Relaxed structures: amorphous Ge32Te43Se25

A learned potential made each cell by melting and quenching, and DFT then relaxed it at 0 K.

A cell of the glass, with its volume free (32 Ge, 25 Se and 43 Te atoms), relaxed in r2SCAN+rVV10:
100
Lattice="14.8998 0 0 0 14.8998 0 0 0 14.8998" pbc="T T T"
Se 5.99 0.386 0.362
Te 14.02 1.056 0.433
Ge 6.884 13.042 0.597
Te 9.765 0.498 0.845
Ge 10.262 11.064 0.974
Se 1.915 13.409 0.997
Ge 12.037 6.792 1.09
Te 5.026 11.279 1.117
Te 13.373 9.037 1.322
Ge 12.25 14.286 1.343
Ge 4.391 6.529 1.593
Te 9.476 6.863 1.643
Se 2.599 2.233 1.833
Ge 1.044 0.408 2.072
Se 8.82 12.71 2.088
Ge 4.758 1.244 2.258
Se 13.185 5.052 2.299
Se 2.866 8.495 2.391
Ge 3.493 12.771 2.629
Se 6.07 3.047 3.053
Te 11.394 9.934 3.061
Se 11.263 1.895 3.552
Te 13.163 13.176 3.573
Se 5.874 6.688 3.651
Te 8.083 9.362 3.74
Se 4.545 14.484 3.884
Ge 11.697 4.221 3.963
Te 2.237 4.822 4.004
Te 9.355 5.367 4.043
Ge 4.38 9.859 4.032
Se 2.513 11.498 4.314
Te -0.001 0.23 4.441
Ge 4.844 4.693 4.357
Ge 2.003 7.378 4.38
Se 8.379 0.039 4.906
Te 14.397 7.594 5.054
Ge 10.242 1.341 5.629
Se 3.414 8.352 6.125
Te 14.585 10.082 6.127
Ge 7.625 10.221 6.053
Te 13.078 4.03 6.165
Te 10.536 7.274 6.31
Te 5.925 12.194 6.491
Te 9.911 11.618 6.653
Ge 8.07 13.563 6.821
Te 9.018 3.23 6.879
Te 5.492 4.805 6.854
Se 11.619 14.803 6.937
Se 4.97 0.478 7.104
Ge 10.949 4.922 7.419
Ge 1.796 9.601 7.532
Te 1.851 2.754 7.564
Ge 4.375 2.693 7.836
Te 7.09 8.505 7.979
Se 2.255 11.891 8.068
Te 11.666 8.491 8.701
Se 13.597 2.474 8.806
Te 14.761 6.378 8.841
Ge 1.299 0.453 8.852
Se 8.341 14.669 8.931
Ge 11.867 0.872 9.123
Ge 10.034 10.497 9.072
Ge 6.043 0.394 9.213
Ge 1.436 8.225 9.584
Te 7.573 10.373 9.9
Se 5.5 2.595 9.964
Te 10.708 5.12 9.997
Te 13.066 13.635 10.197
Ge 2.177 11.364 10.409
Ge 3.004 0.046 10.729
Ge 10.578 2.504 10.651
Te 5.646 6.685 10.692
Se 0.322 9.924 10.847
Se 5.114 13.796 10.764
Se 2.457 4.904 10.913
Se 4.257 10.314 10.879
Te 10.912 12.102 10.945
Te 0.141 1.854 10.957
Ge 3.448 8.05 11.118
Ge 14.892 4.952 11.187
Se 1.633 13.185 11.765
Te 8.391 1.673 11.896
Te 11.397 8.642 12.535
Te 12.353 2.275 12.633
Se 8.498 5.549 12.813
Ge 2.769 3.9 12.996
Te 2.433 1.294 13.069
Te 7.813 12.742 13.131
Ge 9.971 14.417 13.128
Ge 6.22 6.13 13.15
Te 0.256 6.997 13.318
Te 11.974 6.071 13.431
Te 2.829 8.029 13.66
Ge 8.154 3.43 13.988
Te 5.144 3.91 14.048
Te 9.254 9.17 14.2
Te 12.098 12.345 14.496
Te 0.905 4.677 14.702
Te 10.732 3.087 14.847
Te 6.025 8.09 14.871

A cell of the glass, with its volume free (32 Ge, 25 Se and 43 Te atoms), relaxed in r2SCAN+rVV10:
100
Lattice="14.8252 0 0 0 14.8252 0 0 0 14.8252" pbc="T T T"
Se 10.003 10.659 0.042
Se 5.802 1.765 0.122
Se 9.016 14.54 0.055
Se 7.918 4.813 0.171
Se 6.834 8.462 0.532
Ge 7.59 10.797 0.473
Ge 6.668 14.415 0.483
Se 13.699 11.624 0.589
Te 11.036 7.344 0.721
Se 14.357 7.761 0.843
Ge 1.793 8.309 0.861
Ge 14.486 0.691 1.26
Se 12.156 0.157 1.444
Ge 0.935 11.762 1.771
Te 0.189 3.1 2.146
Ge 13.178 9.554 2.104
Se 11 3.594 2.194
Se 4.931 5.351 2.186
Ge 7.227 4.832 2.463
Te 1.521 14.188 2.469
Ge 10.718 5.888 2.853
Te 6.023 13.678 2.891
Te 7.798 11.592 3.039
Se 7.387 2.626 3.348
Ge 2.352 8.422 3.25
Te 4.719 9.422 3.451
Ge 9.708 2.612 3.924
Te 8.462 6.612 3.904
Te 0.51 10.255 3.942
Se 10.019 0.256 4.331
Se 12.623 6.25 4.253
Ge 4.107 5.054 4.396
Te 1.784 6.256 4.581
Te 10.743 9.891 4.616
Te 3.725 2.501 4.856
Se 13.548 1.84 5.007
Se 12.863 12.967 5.622
Ge 11.919 0.447 5.763
Ge 12.013 7.943 5.822
Ge 5.304 8.385 5.757
Se 10.156 3.835 5.892
Se 5.611 5.974 5.991
Te 7.274 0.674 6.571
Te 7.374 9.769 6.583
Te 14.276 8.799 6.728
Ge 11.395 11.234 6.804
Se 1.781 12.16 6.914
Te 4.977 2.034 7.261
Te 0.464 1.164 7.375
Ge 9.125 2.33 7.42
Te 3.396 9.21 7.428
Ge 14.602 13.415 7.4
Te 10.499 7.197 7.811
Te 9.271 12.386 7.792
Te 2.086 3.842 8.237
Te 11.161 0.844 8.341
Ge 5.59 10.401 8.383
Ge 13.021 3.086 8.481
Ge 3.353 6.564 8.452
Te 5.38 12.978 8.524
Te 8.009 4.297 8.708
Te 14.805 5.783 8.715
Ge 12.728 10.022 8.688
Ge 2.802 12.868 8.976
Te 5.922 6.684 9.516
Te 13.572 12.453 9.546
Ge 12.339 6.927 9.749
Te 1.965 0.347 9.757
Ge 0.63 9.578 10.125
Te 10.075 10.69 10.066
Se 11.35 4.611 10.217
Se 13.991 2.137 10.626
Te 6.421 9.222 10.601
Ge 0.947 4.146 10.72
Te 2.161 7.238 10.819
Te 6.753 0.954 10.914
Te 2.687 11.133 10.919
Te 8.051 3.341 11.285
Te 8.046 11.958 11.65
Te 11.303 8.389 11.874
Ge 12.566 3.511 11.974
Te 8.866 6.972 12.05
Te 3.934 3.87 12.221
Ge 5.99 5.664 12.155
Se 14.363 9.449 12.332
Se 11.762 13.223 12.611
Ge 4.976 1.538 12.713
Te 4.231 8.016 12.724
Te 3.439 14.288 12.691
Se 10.968 2.145 13.1
Ge 0.346 11.592 13.124
Te 13.75 5.332 13.395
Ge 9.686 12.629 13.596
Se 14.673 0.512 13.694
Te 5.676 12.586 13.721
Ge 12.315 0.332 13.898
Te 1.022 3.933 14.531
Se 2.93 6.624 14.485
Ge 8.607 7.066 14.641
Te 2.584 10.665 14.823

A cell of the glass, with its volume free (32 Ge, 25 Se and 43 Te atoms), relaxed in r2SCAN+rVV10:
100
Lattice="14.7884 0 0 0 14.7884 0 0 0 14.7884" pbc="T T T"
Se 5.87 9.703 0.129
Te 2.673 12.227 0.065
Ge 0.589 4.55 0.262
Se 1.327 6.786 0.265
Te 0.013 14.457 0.421
Te 7.043 6.383 0.489
Se 12.01 6.514 0.492
Te 6.823 13.196 0.736
Te 10.477 13.92 0.834
Te 12.54 1.098 1.147
Se 6.459 2.363 1.085
Te 13.905 8.048 1.168
Te 9.444 9.743 1.521
Te 4.762 5.918 2.034
Te 13.907 4.057 2.379
Te 12.001 10.269 2.361
Te 3.198 14.186 2.576
Ge 5.91 9.175 2.985
Te 3.134 9.84 2.966
Ge 8.628 7.677 3.077
Se 0.238 11.93 3.268
Te 1.466 2.985 3.498
Se 10.778 6.401 3.574
Ge 12.243 13.283 3.644
Ge 4.083 12.161 3.908
Ge 6.573 5.592 4.011
Te 4.474 1.534 4.161
Te 10.682 2.205 4.199
Te 6.56 11.563 4.165
Te 1.976 6.434 4.287
Te 9.864 14.381 4.595
Te 11.569 11.01 5.038
Te 14.023 0.356 5.1
Se 5.452 7.553 5.174
Ge 2.458 8.782 5.329
Ge 0.823 11.866 5.472
Te 8.361 2.986 5.62
Se 8.984 8.773 5.741
Te 5.288 3.985 5.802
Ge 10.382 6.79 5.832
Se 13.598 3.955 5.941
Se 0.249 9.564 6.128
Se 3.131 12.167 6.1
Ge 3.003 5.223 6.336
Ge 1.502 3.22 6.361
Te 2.89 0.989 6.551
Ge 12.273 1.858 6.609
Ge 7.013 7.967 6.881
Ge 9.25 4.959 7.085
Se 12.297 7.472 7.094
Te 14.077 13.243 7.154
Ge 3.743 8.837 7.482
Te 9.651 12.149 7.7
Ge 12.886 5.289 7.782
Se 5.905 9.679 8.083
Se 3.211 6.626 8.297
Te 5.642 14.248 8.302
Te 7.452 6.062 8.58
Ge 1.098 0.001 8.764
Ge 0.79 3.299 8.767
Ge 0.162 8.991 8.762
Te 10.897 4.036 8.859
Te 6.236 2.043 8.956
Te 9.401 9.707 9.032
Te 2.499 10.556 9.13
Se 13.986 1.574 9.185
Te 9.303 0.742 9.292
Se 13.378 10.839 9.282
Se 14.615 5.401 9.366
Ge 7.869 13.277 9.577
Te 11.419 13.674 9.563
Te 2.678 3.015 10.541
Te 1.297 13.447 11.097
Ge 3.84 9.956 11.39
Ge 10.195 10.19 11.437
Te 4.805 7.62 11.55
Ge 12.64 10.191 11.464
Ge 6.297 1.922 11.568
Se 5.295 11.825 11.698
Te 13.527 7.786 11.781
Te 12.189 0.504 12.022
Te 10.584 4.536 12.195
Se 6.43 4.211 12.269
Se 9.399 8.183 12.443
Se 8.177 0.811 12.521
Se 9.357 12.111 12.535
Ge 14.781 0.289 12.629
Ge 1.103 2.545 12.588
Se 4.592 0.727 12.792
Ge 11.374 6.927 12.957
Se 14.138 4.092 13.053
Te 2.061 9.881 13.328
Se 13.179 11.524 13.379
Ge 11.369 13.102 13.353
Ge 5.168 11.805 14.112
Ge 6.516 0.599 14.245
Ge 4.105 7.999 14.191
Ge 7.456 3.967 14.421
Te 2.647 2.995 14.664
Te 10.018 3.58 14.694

A cell of the glass, with its volume free (32 Ge, 25 Se and 43 Te atoms), relaxed in r2SCAN+rVV10:
100
Lattice="14.8182 0 0 0 14.8182 0 0 0 14.8182" pbc="T T T"
Ge 3.096 4.171 0.055
Te 6.803 13.356 0.126
Se 13.219 5.52 0.162
Te 14.522 13.633 0.361
Te 3.439 11.83 0.703
Te 12.022 1.826 0.885
Ge 1.627 9.689 1.012
Se 4.983 5.796 1.1
Ge 14.436 3.042 1.2
Ge 0.29 6.849 1.287
Te 4.894 1.803 2.059
Te 12.425 9.433 2.055
Ge 9.176 0.009 2.232
Se 11.034 13.059 2.249
Te 1.065 0.857 2.254
Te 8.092 10.839 2.323
Te 8.626 4.076 2.495
Ge 6.028 4.115 2.596
Te 1.369 4.7 2.747
Se 0.874 11.317 2.773
Ge 12.081 0.226 3.027
Ge 3.55 6.218 3.022
Te 3.224 8.768 3.089
Te 11.148 7.236 3.175
Te 7.114 13.29 3.207
Ge 14.167 9.975 3.945
Te 6.777 9.085 3.989
Se 10.304 1.076 4.287
Te 14.26 0.384 4.414
Te 0.382 7.677 4.64
Te 5.105 5.11 4.828
Se 10.26 10.666 5.033
Te 8.751 5.478 5.077
Te 12.705 4.277 5.176
Ge 12.765 6.907 5.236
Te 3.565 12.646 5.373
Se 7.291 1.461 5.922
Te 2.84 1.929 5.894
Ge 8.219 9.914 5.984
Te 13.793 11.495 6.02
Ge 10.399 3.957 6.443
Te 4.481 8.632 6.49
Ge 11.744 10.121 6.778
Se 7.245 11.884 6.903
Ge 4.97 11.137 6.992
Ge 3.244 14.526 7.119
Ge 9.305 1.791 7.207
Te 2.005 5.716 7.315
Se 12.144 7.845 7.351
Te 10.923 14.587 7.406
Se 8.405 8.169 7.578
Te 13.875 2.478 7.673
Ge 6.263 1.729 8.069
Ge 2.921 3.439 8.053
Se 1.246 13.731 8.139
Se 5.236 3.794 8.545
Se 10.769 5.051 8.543
Se 5.015 14.624 8.741
Se 10.948 11.108 8.793
Ge 3.727 8.866 8.983
Te 1.226 8.043 9.22
Se 4.082 11.215 9.217
Ge 0.241 0.753 9.259
Ge 9.315 9.471 9.338
Se 8.233 2.022 9.352
Ge 12.479 3.691 9.527
Te 14.793 10.55 9.749
Ge 11.446 0.115 9.958
Te 2.093 2.278 10.308
Te 5.134 7.211 10.474
Se 7.636 10.624 10.537
Se 13.614 14.125 10.593
Se 10.54 7.897 10.664
Te 13.662 5.649 10.843
Se 11.324 2.259 11.028
Te 9.723 13.573 11.303
Se 8.339 5.007 11.524
Ge 6.835 8.725 11.718
Ge 1.146 11.312 11.912
Se 2.008 13.504 11.915
Ge 8.763 7.226 12.133
Se 2.927 9.748 12.153
Te 12.314 9.831 12.172
Te 5.88 13.012 12.179
Te 4.849 1.179 12.472
Te 4.668 3.99 12.556
Ge 14.656 4.987 13.158
Ge 4.565 11.032 13.293
Ge 12.994 0.399 13.464
Te 0.688 2.548 13.593
Ge 7.036 4.939 13.624
Te 1.933 6.483 13.759
Se 6.173 9.384 13.926
Te 14.253 10.964 13.933
Te 10.776 13.551 13.877
Te 10.197 10.167 13.979
Ge 2.292 14.091 14.28
Te 8.265 2.664 14.472
Te 9.489 7.531 14.61
Ge 6.208 1.093 14.714

A cell of the glass, with its volume free (32 Ge, 25 Se and 43 Te atoms), relaxed in r2SCAN+rVV10:
100
Lattice="14.9109 0 0 0 14.9109 0 0 0 14.9109" pbc="T T T"
Se 5.232 1.238 0.05
Ge 1.043 4.741 0.115
Se 11.535 0.869 0.179
Ge 10.826 3.141 0.238
Te 4.012 9.151 0.3
Te 1.882 13.755 0.606
Se 8.513 3.327 0.895
Te 0.097 2.661 1.367
Se 11.836 4.81 1.519
Te 5.744 5.478 1.496
Ge 9.804 7.888 1.547
Se 8.668 14.216 1.477
Te 13.442 12.975 1.593
Te 12.397 8.29 1.924
Te 9.09 10.441 1.889
Ge 3.841 7.169 2.061
Te 1.514 6.043 2.319
Se 4.973 13.649 3
Ge 10.178 4.169 3.316
Te 11.546 14.003 3.324
Te 6.443 9.483 3.402
Ge 7.23 14.33 3.406
Se 2.549 1.71 3.513
Te 8.822 6.516 3.538
Se 7.26 1.749 3.783
Te 14.467 11.377 3.887
Te 10.274 9.864 4.306
Te 4.185 8.02 4.457
Ge 12.003 11.808 4.641
Ge 3.951 0.156 4.68
Se 14.038 1.139 4.898
Se 8.06 12.918 5.059
Te 5.004 4.273 5.194
Se 12.166 4.669 5.155
Ge 5.945 11.526 5.173
Se 2.128 13.656 5.324
Ge 1.182 2.283 5.408
Ge 5.702 1.776 5.576
Se 0.876 4.616 5.835
Se 10.423 1.166 5.987
Ge 12.455 2.422 6.131
Te 0.011 9.685 6.327
Te 8.294 4.778 6.371
Ge 10.749 5.432 6.969
Te 10.967 7.992 7.181
Te 11.501 12.058 7.166
Ge 8.894 2.426 7.375
Se 6.88 1.138 7.546
Se 2.198 1.699 7.51
Se 3.04 10.388 7.532
Te 7.285 10.467 7.546
Ge 2.461 12.709 7.478
Ge 4.313 4.841 7.633
Ge 7.335 7.596 7.636
Ge 2.011 4.085 7.861
Ge 13.779 11.208 8.059
Te 4.589 7.363 8.213
Te 0.536 7.307 8.366
Se 4.53 13.572 8.364
Te 13.407 2.67 8.504
Ge 5.038 11.231 8.553
Te 0.217 13.367 8.636
Ge 12.904 7.812 8.983
Ge 11.489 4.329 9.069
Te 8.814 13.768 9.25
Se 5.529 3.912 9.435
Te 9.551 2.805 9.88
Se 7.94 7.091 9.98
Se 13.019 9.979 10
Te 1.105 5.105 10.072
Ge 5.827 6.095 10.499
Ge 6.674 14.698 10.668
Te 11.899 6.227 10.805
Te 4.928 10.49 11.115
Te 12.347 13.814 11.056
Ge 9.844 13.306 11.546
Te 2.165 11.417 11.624
Te 1.379 1.085 11.743
Se 3.677 14.346 11.734
Te 1.227 8.879 12.023
Ge 6.585 12.418 11.959
Te 13.869 2.758 12.127
Te 6.611 3.951 12.54
Te 4.708 7.363 12.625
Te 8.841 11.134 12.553
Te 8.506 0.512 12.652
Te 14.069 12.36 12.678
Se 10.543 3.892 12.886
Te 14.072 5.657 13.369
Ge 0.262 14.547 13.644
Se 2.897 3.746 13.826
Ge 8.611 4.856 13.923
Ge 4.793 5.175 14.025
Ge 3.946 14.308 14.045
Te 8.856 7.436 14.055
Te 13.106 8.266 14.196
Se 5.774 12.612 14.335
Ge 13.734 1.489 14.384
Ge 7.067 14.685 14.742
Te 1.195 9.014 14.782

A cell of the glass, with its volume free (32 Ge, 25 Se and 43 Te atoms), relaxed in r2SCAN+rVV10:
100
Lattice="14.8075 0 0 0 14.8075 0 0 0 14.8075" pbc="T T T"
Se 8.716 2.021 0.238
Te 10.33 9.026 0.21
Se 13.339 3.29 0.329
Se 9.496 5.352 0.488
Ge 0.88 6.143 0.633
Ge 12.427 1.085 0.739
Se 2.061 8.183 0.665
Ge 13.324 6.653 1.251
Ge 2.78 2.287 1.422
Te 5.306 3.141 1.364
Se 12.024 12.015 1.608
Te 14.741 0.13 1.692
Se 1.142 11.568 1.77
Se 13.243 8.918 1.916
Ge 5.607 0.617 1.964
Ge 0.748 9.301 2.294
Te 1.668 4.493 2.569
Ge 13.965 3.463 2.656
Ge 14.001 12.582 2.699
Ge 10.035 12.995 2.801
Se 8.346 10.921 2.875
Te 3.315 14.571 2.921
Te 11.16 1.11 3.022
Se 12.976 5.57 3.328
Ge 10.027 6.4 3.412
Te 7.095 7.051 3.504
Te 5.066 10.662 3.459
Se 7.097 14.475 3.62
Ge 13.717 1.307 4.056
Ge 5.143 13.186 4.198
Se 1.334 8.633 4.475
Ge 8.473 9.204 4.471
Se 10.056 4.342 4.84
Se 10.593 8.306 4.901
Ge 2.995 10.27 5.037
Te 6.859 2.916 5.334
Te 13.907 12.216 5.282
Te 10.671 12.512 5.418
Ge 6.44 5.482 5.55
Se 2.558 1.893 5.744
Se 4.067 5.635 5.8
Te 1.791 12.444 5.962
Te 11.01 0.274 6.305
Te 13.682 3.302 6.599
Te 4.887 13.459 6.781
Te 7.673 9.779 6.946
Ge 3.768 3.587 6.984
Te 4.161 9.041 7.015
Ge 9.742 4.957 7.077
Se 11.801 6.157 7.264
Te 7.451 12.535 7.255
Te 0.632 6.122 7.387
Ge 0.927 2.047 7.479
Te 7.66 6.452 7.675
Ge 8.837 0.604 7.777
Te 5.925 2.558 7.986
Te 1.71 8.535 8.213
Te 9.896 2.941 8.786
Se 12.097 9.492 8.807
Te 0.413 14.783 8.93
Ge 12.623 3.659 9.053
Te 2.114 3.936 9.105
Ge 11.853 7.236 9.365
Te 3.362 11.713 9.823
Te 12.018 12.887 9.953
Te 9.452 14.229 10.165
Te 3.772 1.789 10.275
Te 3.896 6.464 10.425
Te 13.964 1.771 10.579
Se 9.93 6.73 10.677
Te 5.917 8.379 10.725
Se 13.513 6.232 10.833
Ge 11.468 10.527 10.871
Se 5.544 12.331 10.958
Se 9.077 10.292 11.171
Te 0.376 9.244 11.344
Te 7.257 1.135 11.361
Te 7.371 4.432 11.743
Ge 1.84 11.301 11.92
Ge 11.572 5.808 12.16
Se 11.215 3.45 12.299
Ge 5.405 10.48 12.446
Ge 4.039 5.113 12.74
Ge 7.149 6.956 12.723
Ge 4.605 2.563 12.768
Te 0.37 13.199 12.844
Te 12.975 9.775 12.918
Te 1.329 5.253 13.082
Te 11.758 0.072 13.209
Ge 8.554 9.036 13.156
Ge 9.189 3.78 13.533
Te 1.987 2.09 13.581
Ge 7.861 0.245 13.717
Se 3.409 10.71 13.658
Te 2.843 14.207 13.68
Te 9.721 13.218 13.922
Se 6.947 10.451 14.253
Te 5.173 6.815 14.414
Ge 11.34 6.653 14.499
Se 5.98 14.071 14.802
